Relaxed structures from a DFT study of In on Si's site at the perfect 60° dislocation in Si (Fd-3m)

They can include metastable forms and reference structures, such as a clean host or a free molecule. Learned potentials proposed many of the starting structures, and made any amorphous part.

The defect in the dipole's cell (InSi575, charge +1), relaxed in r2SCAN:
576
Lattice="18.2425 -18.9558 -1.0481 21.6862 18.9558 0.6063 0 0 15.3992" pbc="T T T"
Si 23.771 -0.407 -0.152
Si 17.619 -2.76 -0.062
Si 25.908 0.427 -0.143
Si 19.827 -16.202 0.007
Si 22.111 -15.403 0.02
Si 20.043 -6.723 0.05
Si 15.47 -3.598 0.004
Si 22.091 -3.562 -0.031
Si 24.3 -2.739 -0.005
Si 15.49 -15.433 0.065
Si 15.642 -13.081 0.132
Si 22.276 -13.033 0.07
Si 17.847 -12.251 0.086
Si 24.549 -12.268 0.111
Si 17.89 -9.891 0.104
Si 24.594 -9.872 0.109
Si 20.101 -9.087 0.081
Si 13.496 -6.836 0.142
Si 26.839 -6.641 0.125
Si 15.638 -5.951 0.084
Si 22.254 -5.927 0.051
Si 11.297 -3.18 0.139
Si 13.539 -9.154 0.171
Si 26.849 -9.069 0.168
Si 29.091 -5.741 0.188
Si 29.086 -3.278 0.152
Si 11.34 -9.889 0.339
Si 10.891 -0.932 0.328
Si 31.544 -2.62 0.364
Si 9.126 -6.147 0.475
Si 38.806 -0.427 0.513
Si 32.292 -0.328 0.515
Si 34.554 0.391 0.546
Si 6.913 -6.793 0.597
Si 9.143 -3.86 0.585
Si 34.957 2.734 0.727
Si 4.993 -2.748 0.751
Si 30.808 3.82 0.899
Si 33.028 6.761 0.878
Si 5.439 -0.412 0.966
Si 7.711 0.311 1.035
Si 1.154 0.41 0.971
Si 30.814 6.108 1
Si 8.401 2.622 1.132
Si 28.598 9.855 1.129
Si 28.677 3.044 1.292
Si 10.839 3.294 1.341
Si 10.839 5.748 1.296
Si 26.454 6.77 1.297
Si 13.084 9.067 1.315
Si 26.407 9.101 1.28
Si 24.302 13.061 1.342
Si 29.099 0.778 1.36
Si 17.671 5.914 1.431
Si 24.296 5.928 1.387
Si 13.091 6.64 1.359
Si 19.883 6.709 1.428
Si 19.834 9.072 1.398
Si 15.341 9.865 1.374
Si 22.045 9.874 1.37
Si 22.096 12.234 1.391
Si 15.389 12.26 1.375
Si 17.664 13.021 1.413
Si 24.462 15.415 1.416
Si 15.615 2.727 1.494
Si 22.301 2.746 1.539
Si 17.823 3.548 1.514
Si 24.457 3.576 1.47
Si 17.835 15.388 1.465
Si 20.121 16.187 1.474
Si 13.967 -0.456 1.674
Si 20.506 -0.416 1.737
Si 16.105 0.39 1.664
Si 27.151 -0.321 1.811
Si 22.676 0.402 1.755
Si 18.765 -15.4 1.945
Si 18.745 -3.569 1.88
Si 14.371 -2.806 1.923
Si 20.929 -2.761 1.872
Si 16.531 -16.237 1.97
Si 18.934 -13.04 2.001
Si 21.171 -12.239 1.996
Si 21.219 -9.872 2.006
Si 16.796 -9.099 2.034
Si 23.455 -9.083 2.024
Si 16.734 -6.745 2.01
Si 23.413 -6.704 1.988
Si 18.917 -5.929 1.967
Si 25.645 -5.89 2.028
Si 12.36 -3.91 2.044
Si 25.528 -3.509 1.952
Si 27.765 -2.624 2.022
Si 14.583 -12.262 2.065
Si 14.613 -9.926 2.092
Si 27.973 -9.915 2.112
Si 30.227 -6.608 2.138
Si 12.433 -6.192 2.118
Si 32.52 -5.876 2.249
Si 10.235 -9.167 2.3
Si 32.646 -3.49 2.292
Si 10.228 -6.867 2.362
Si 34.997 -2.761 2.353
Si 31.235 0.687 2.354
Si 5.865 -5.969 2.543
Si 8.125 -2.953 2.543
Si 35.543 -0.436 2.462
Si 37.8 0.379 2.465
Si 5.94 -3.642 2.645
Si 33.973 3.614 2.674
Si 10.844 -0.899 2.772
Si 31.771 2.933 2.773
Si 34.065 5.942 2.774
Si 2.197 -0.4 2.897
Si 4.483 0.404 2.934
Si 8.567 -0.67 2.955
Si 4.957 2.743 2.993
Si 29.717 6.819 2.967
Si 29.697 9.122 3.028
Si 7.301 3.467 3.058
Si 7.422 5.859 3.092
Si 27.557 6.016 3.216
Si 9.709 6.604 3.197
Si 11.961 9.911 3.221
Si 25.316 9.912 3.201
Si 25.349 12.244 3.245
Si 12.144 2.627 3.321
Si 27.659 3.687 3.311
Si 14.281 5.881 3.304
Si 16.515 6.694 3.343
Si 23.19 6.723 3.31
Si 16.478 9.074 3.308
Si 23.137 9.077 3.285
Si 18.718 9.86 3.322
Si 18.772 12.228 3.334
Si 21.013 13.027 3.326
Si 25.558 2.785 3.41
Si 14.389 3.498 3.382
Si 21.168 3.558 3.443
Si 21.003 5.916 3.357
Si 21.193 15.387 3.388
Si 23.436 16.218 3.367
Si 12.682 0.308 3.501
Si 18.984 2.749 3.46
Si 17.203 -0.423 3.634
Si 19.364 0.401 3.631
Si 23.888 -0.398 3.699
Si 26.05 0.473 3.713
Si 15.48 -3.602 3.85
Si 22.097 -3.558 3.819
Si 17.627 -2.766 3.795
Si 24.31 -2.743 3.845
Si 19.831 -16.2 3.86
Si 15.478 -15.433 3.903
Si 22.11 -15.396 3.87
Si 22.276 -13.029 3.92
Si 17.845 -12.253 3.934
Si 20.1 -9.087 3.929
Si 20.045 -6.722 3.897
Si 15.637 -5.957 3.939
Si 22.257 -5.925 3.899
Si 11.219 -2.999 3.852
Si 15.637 -13.079 3.971
Si 24.548 -12.265 3.959
Si 17.889 -9.892 3.953
Si 24.593 -9.873 3.957
Si 13.544 -9.185 4.049
Si 26.848 -9.073 4.018
Si 13.51 -6.875 4.046
Si 26.837 -6.648 3.975
Si 29.089 -5.76 4.038
Si 29.079 -3.313 3.994
Si 11.338 -9.908 4.193
Si 31.515 -2.646 4.205
Si 9.135 -6.098 4.312
Si 32.119 -0.324 4.267
Si 34.445 0.403 4.348
Si 6.922 -6.761 4.438
Si 9.135 -3.8 4.41
Si 38.827 -0.436 4.376
Si 5.019 -2.75 4.616
Si 34.94 2.732 4.565
Si 33.018 6.74 4.732
Si 1.149 0.413 4.82
Si 30.805 3.783 4.766
Si 5.542 -0.425 4.855
Si 30.804 6.08 4.856
Si 7.883 0.29 4.972
Si 8.434 2.628 4.992
Si 28.599 9.887 4.973
Si 26.428 6.843 5.103
Si 26.396 9.155 5.11
Si 10.855 3.302 5.199
Si 10.846 5.753 5.15
Si 24.294 5.94 5.23
Si 13.095 6.642 5.21
Si 13.086 9.068 5.166
Si 19.834 9.072 5.247
Si 15.343 9.863 5.226
Si 22.047 9.876 5.217
Si 22.098 12.236 5.241
Si 15.392 12.255 5.228
Si 24.31 13.057 5.194
Si 15.602 2.728 5.341
Si 28.719 2.961 5.282
Si 24.445 3.586 5.318
Si 17.666 5.911 5.281
Si 19.88 6.708 5.277
Si 17.668 13.014 5.264
Si 17.842 15.379 5.318
Si 24.478 15.413 5.274
Si 20.125 16.181 5.325
Si 22.295 2.753 5.379
Si 17.817 3.544 5.362
Si 13.83 -0.501 5.496
Si 15.993 0.379 5.498
Si 20.529 -0.414 5.564
Si 22.69 0.409 5.561
Si 18.751 -3.572 5.733
Si 20.933 -2.761 5.721
Si 27.239 -0.322 5.69
Si 16.521 -16.235 5.812
Si 18.76 -15.404 5.793
Si 21.169 -12.241 5.847
Si 23.413 -6.704 5.838
Si 18.926 -5.93 5.818
Si 12.287 -3.74 5.807
Si 25.533 -3.508 5.801
Si 14.372 -2.809 5.76
Si 18.931 -13.043 5.851
Si 14.598 -12.277 5.919
Si 21.218 -9.872 5.856
Si 16.801 -9.097 5.885
Si 23.455 -9.084 5.874
Si 16.743 -6.742 5.86
Si 12.385 -6.064 5.934
Si 25.647 -5.889 5.879
Si 27.781 -2.639 5.868
Si 14.63 -9.951 5.952
Si 27.974 -9.913 5.963
Si 30.228 -6.611 5.99
Si 10.24 -9.146 6.139
Si 32.519 -5.873 6.097
Si 32.645 -3.486 6.136
Si 10.22 -6.844 6.2
Si 34.993 -2.76 6.195
Si 35.488 -0.426 6.267
Si 37.77 0.381 6.294
Si 31.379 0.65 6.251
Si 5.881 -5.962 6.399
Si 8.187 -2.95 6.417
Si 29.095 0.875 6.404
Si 5.984 -3.632 6.509
Si 34.007 3.622 6.531
Si 31.819 2.937 6.63
Si 34.078 5.948 6.626
Si 2.184 -0.402 6.73
Si 4.448 0.413 6.745
Si 4.958 2.746 6.835
Si 29.708 6.849 6.803
Si 8.77 -0.726 6.913
Si 7.302 3.481 6.9
Si 7.421 5.868 6.938
Si 29.701 9.148 6.867
Si 27.503 6.169 7.031
Si 9.708 6.609 7.047
Si 27.572 3.885 7.08
Si 23.138 9.085 7.136
Si 11.962 9.911 7.073
Si 25.32 9.914 7.062
Si 25.36 12.248 7.103
Si 12.147 2.597 7.18
Si 25.555 2.795 7.244
Si 14.387 3.489 7.237
Si 14.278 5.875 7.158
Si 21.005 5.918 7.205
Si 16.513 6.69 7.194
Si 23.19 6.732 7.155
Si 16.477 9.07 7.159
Si 18.717 9.856 7.173
Si 18.771 12.223 7.187
Si 21.012 13.021 7.177
Si 21.189 15.381 7.239
Si 23.427 16.215 7.211
Si 18.983 2.75 7.307
Si 21.168 3.559 7.289
Si 17.198 -0.418 7.443
Si 12.746 0.283 7.426
Si 23.811 -0.4 7.52
Si 19.37 0.401 7.45
Si 25.952 0.446 7.51
Si 17.617 -2.759 7.636
Si 19.832 -16.204 7.708
Si 22.115 -15.404 7.72
Si 20.046 -6.722 7.749
Si 22.257 -5.924 7.749
Si 15.469 -3.597 7.704
Si 22.098 -3.559 7.667
Si 24.306 -2.736 7.688
Si 15.493 -15.434 7.76
Si 15.642 -13.082 7.83
Si 22.278 -13.034 7.77
Si 17.847 -12.251 7.785
Si 24.55 -12.269 7.811
Si 17.891 -9.891 7.803
Si 24.595 -9.873 7.808
Si 20.102 -9.086 7.78
Si 13.498 -6.833 7.84
Si 26.841 -6.644 7.825
Si 15.638 -5.949 7.783
Si 29.093 -3.3 7.847
Si 11.297 -3.177 7.839
Si 13.542 -9.15 7.869
Si 26.85 -9.07 7.869
Si 29.094 -5.753 7.891
Si 11.343 -9.88 8.036
Si 10.89 -0.93 8.03
Si 31.54 -2.632 8.059
Si 9.127 -6.141 8.175
Si 38.816 -0.43 8.214
Si 32.235 -0.326 8.171
Si 34.515 0.395 8.224
Si 6.913 -6.785 8.297
Si 9.143 -3.856 8.285
Si 34.963 2.73 8.421
Si 4.995 -2.751 8.452
Si 30.801 3.85 8.58
Si 33.03 6.771 8.571
Si 5.441 -0.414 8.668
Si 7.713 0.31 8.736
Si 1.161 0.407 8.671
Si 30.815 6.133 8.688
Si 8.402 2.621 8.832
Si 28.597 9.866 8.829
Si 29.047 0.923 8.863
Si 28.64 3.176 8.982
Si 10.84 3.294 9.041
Si 10.84 5.748 8.996
Si 26.421 6.84 8.99
Si 13.085 9.066 9.017
Si 26.391 9.152 8.983
Si 24.304 13.057 9.044
Si 17.671 5.915 9.131
Si 24.284 5.943 9.079
Si 13.092 6.64 9.06
Si 19.884 6.709 9.127
Si 19.834 9.072 9.098
Si 15.343 9.864 9.077
Si 22.046 9.874 9.07
Si 22.096 12.233 9.093
Si 15.39 12.258 9.079
Si 17.667 13.018 9.114
Si 24.464 15.411 9.118
Si 15.614 2.729 9.194
Si 22.291 2.753 9.229
Si 17.823 3.549 9.212
Si 24.442 3.591 9.155
Si 17.838 15.385 9.167
Si 20.125 16.184 9.175
Si 13.967 -0.454 9.374
Si 20.506 -0.413 9.417
Si 16.104 0.391 9.363
Si 22.674 0.409 9.416
Si 27.179 -0.286 9.455
Si 18.766 -15.4 9.642
Si 18.746 -3.567 9.577
Si 25.538 -3.491 9.645
Si 14.371 -2.804 9.623
Si 20.93 -2.758 9.566
Si 16.532 -16.238 9.665
Si 18.935 -13.039 9.699
Si 21.173 -12.237 9.695
Si 21.222 -9.868 9.704
Si 16.797 -9.097 9.733
Si 23.458 -9.077 9.722
Si 16.735 -6.743 9.709
Si 23.418 -6.696 9.686
Si 18.919 -5.927 9.665
Si 25.652 -5.876 9.725
Si 12.361 -3.908 9.744
Si 27.78 -2.598 9.703
Si 14.584 -12.26 9.761
Si 14.614 -9.924 9.791
Si 27.974 -9.915 9.813
Si 30.227 -6.609 9.842
Si 12.435 -6.189 9.817
Si 10.239 -9.161 9.998
Si 32.518 -5.874 9.951
Si 32.641 -3.486 9.993
Si 31.174 0.716 9.988
Si 10.229 -6.862 10.061
Si 34.993 -2.761 10.051
Si 35.525 -0.433 10.136
Si 5.865 -5.971 10.247
Si 8.125 -2.953 10.245
Si 37.79 0.38 10.152
Si 5.94 -3.643 10.347
Si 31.775 2.942 10.437
Si 33.977 3.616 10.359
Si 10.844 -0.899 10.475
Si 34.065 5.946 10.467
Si 2.2 -0.403 10.599
Si 4.485 0.403 10.635
Si 8.567 -0.671 10.657
Si 4.958 2.742 10.694
Si 29.72 6.829 10.662
Si 29.699 9.132 10.727
Si 7.302 3.467 10.759
Si 7.422 5.859 10.793
Si 27.529 6.106 10.894
Si 9.709 6.604 10.898
Si 11.961 9.911 10.924
Si 25.311 9.919 10.92
Si 12.145 2.627 11.021
Si 27.608 3.792 10.968
Si 14.282 5.88 11.006
Si 16.517 6.693 11.044
Si 23.187 6.725 11.011
Si 16.479 9.073 11.01
Si 23.133 9.079 10.989
Si 18.719 9.858 11.024
Si 18.773 12.226 11.036
Si 25.347 12.249 10.957
Si 21.014 13.025 11.028
Si 25.536 2.816 11.096
Si 14.391 3.497 11.083
Si 21.166 3.558 11.141
Si 21.001 5.916 11.059
Si 21.194 15.386 11.09
Si 23.438 16.215 11.069
Si 12.684 0.308 11.203
Si 18.982 2.75 11.159
Si 17.21 -0.421 11.33
Si 19.373 0.403 11.323
Si 26.011 0.497 11.336
Si 23.86 -0.387 11.357
Si 15.481 -3.6 11.549
Si 22.097 -3.552 11.514
Si 17.629 -2.764 11.493
Si 24.31 -2.73 11.533
Si 19.827 -16.199 11.558
Si 15.478 -15.432 11.596
Si 22.108 -15.396 11.569
Si 22.275 -13.028 11.619
Si 17.847 -12.252 11.631
Si 20.102 -9.085 11.627
Si 20.046 -6.719 11.595
Si 15.638 -5.955 11.638
Si 22.259 -5.92 11.596
Si 11.219 -3 11.553
Si 15.637 -13.077 11.668
Si 24.547 -12.264 11.658
Si 17.891 -9.89 11.651
Si 24.593 -9.869 11.656
Si 13.547 -9.183 11.748
Si 26.848 -9.068 11.717
Si 13.51 -6.873 11.745
Si 26.836 -6.641 11.673
Si 29.085 -5.748 11.739
Si 29.075 -3.291 11.688
Si 11.338 -9.905 11.89
Si 31.511 -2.626 11.903
Si 32.091 -0.295 11.926
Si 9.136 -6.101 12.014
Si 34.437 0.406 12.026
Si 6.923 -6.765 12.142
Si 9.135 -3.802 12.11
Si 38.815 -0.433 12.068
Si 5.018 -2.751 12.318
Si 34.937 2.736 12.257
Si 30.831 3.778 12.439
Si 33.025 6.743 12.427
Si 1.141 0.414 12.516
Si 30.808 6.078 12.546
Si 5.541 -0.425 12.558
Si 7.882 0.289 12.674
Si 8.435 2.627 12.693
Si 28.602 9.88 12.678
Si 28.708 3.021 12.826
Si 26.431 6.831 12.829
Si 26.398 9.15 12.827
Si 10.855 3.302 12.9
Si 10.846 5.753 12.85
Si 24.29 5.941 12.933
Si 13.095 6.642 12.911
Si 13.086 9.068 12.868
Si 19.833 9.07 12.95
Si 15.343 9.864 12.927
Si 22.046 9.874 12.923
Si 22.097 12.235 12.945
Si 15.391 12.257 12.929
Si 24.309 13.056 12.904
Si 15.604 2.727 13.041
Si 24.439 3.586 13.022
Si 17.668 5.909 12.983
Si 19.882 6.705 12.981
Si 17.666 13.016 12.964
Si 17.838 15.381 13.016
Si 24.477 15.413 12.98
Si 20.121 16.182 13.023
Si 22.288 2.753 13.08
Si 17.819 3.541 13.064
Si 13.835 -0.502 13.196
Si 16 0.378 13.198
Si 20.535 -0.41 13.261
Si 26.989 -0.351 13.343
Si 22.699 0.411 13.257
Si 18.753 -3.568 13.432
Si 20.937 -2.757 13.42
Si 16.512 -16.234 13.51
Si 18.755 -15.403 13.492
Si 18.929 -13.041 13.55
Si 21.169 -12.24 13.546
Si 23.409 -6.7 13.537
Si 18.929 -5.926 13.516
Si 12.287 -3.744 13.507
Si 25.517 -3.498 13.498
Si 14.372 -2.811 13.46
Si 14.612 -12.261 13.618
Si 21.217 -9.87 13.555
Si 16.807 -9.089 13.584
Si 23.456 -9.083 13.573
Si 16.746 -6.736 13.559
Si 12.384 -6.069 13.634
Si 25.646 -5.887 13.579
Si 27.768 -2.618 13.559
Si 14.637 -9.94 13.652
Si 27.974 -9.91 13.661
Si 30.226 -6.602 13.689
Si 10.238 -9.157 13.84
Si 32.516 -5.863 13.795
Si 32.64 -3.472 13.835
Si 10.218 -6.852 13.901
Si 34.99 -2.755 13.893
Si 35.477 -0.421 13.959
Si 37.762 0.383 13.987
Si 31.612 0.718 13.981
Si 5.882 -5.964 14.101
Si 8.187 -2.952 14.117
In 29.126 0.722 14.091
Si 5.985 -3.633 14.21
Si 34.04 3.658 14.227
Si 31.855 2.995 14.328
Si 34.094 5.973 14.326
Si 2.177 -0.397 14.427
Si 4.444 0.415 14.444
Si 4.956 2.748 14.535
Si 29.719 6.822 14.505
Si 8.77 -0.728 14.613
Si 7.301 3.482 14.599
Si 7.42 5.87 14.637
Si 29.699 9.128 14.569
Si 27.532 6.083 14.726
Si 9.708 6.611 14.746
Si 27.617 3.765 14.762
Si 23.139 9.08 14.839
Si 11.961 9.916 14.772
Si 25.326 9.901 14.777
Si 25.363 12.241 14.809
Si 12.148 2.596 14.88
Si 25.547 2.778 14.946
Si 14.387 3.487 14.937
Si 14.278 5.873 14.858
Si 21.008 5.914 14.91
Si 16.513 6.689 14.894
Si 23.195 6.725 14.864
Si 16.477 9.069 14.859
Si 18.715 9.856 14.873
Si 18.769 12.224 14.886
Si 21.009 13.023 14.877
Si 21.186 15.384 14.937
Si 23.423 16.22 14.911
Si 18.986 2.748 15.01
Si 21.172 3.553 14.997
Si 17.207 -0.418 15.146
Si 12.748 0.281 15.124
Si 19.382 0.4 15.157
